Relaxed surfaces of AuCu5As2Li6Cl2O (P4/mmm)

Miller indices refer to the conventional cell with roughly a = 3.9 Å, c = 15.8 Å. A slab's termination, or an adsorbate's site, needn't be the most stable one. Unless it was free, the lattice is the bulk crystal's, which may come from another functional.

A (001) slab (2 As, 1 Au, 2 Cl, 5 Cu, 6 Li and 1 O atoms), relaxed in r2SCAN with the first 4 atoms held:
17
Lattice="3.906 0 0 0 3.906 0 0 0 27.6909" pbc="T T F"
Li 0 0 13.236
As 1.953 1.953 13.751
Cu 1.953 0 15.149
Cu 0 1.953 15.149
Cl 0 0 7.019
Li 1.953 1.953 7.168
Li 1.953 0 8.989
Li 0 1.953 8.989
O 1.953 1.953 9.004
Cl 0 0 10.866
Li 1.953 1.953 10.885
Au 0 0 16.909
Cu 1.953 1.953 16.913
Cu 1.953 0 18.667
Cu 0 1.953 18.667
As 1.953 1.953 20.09
Li 0 0 20.529
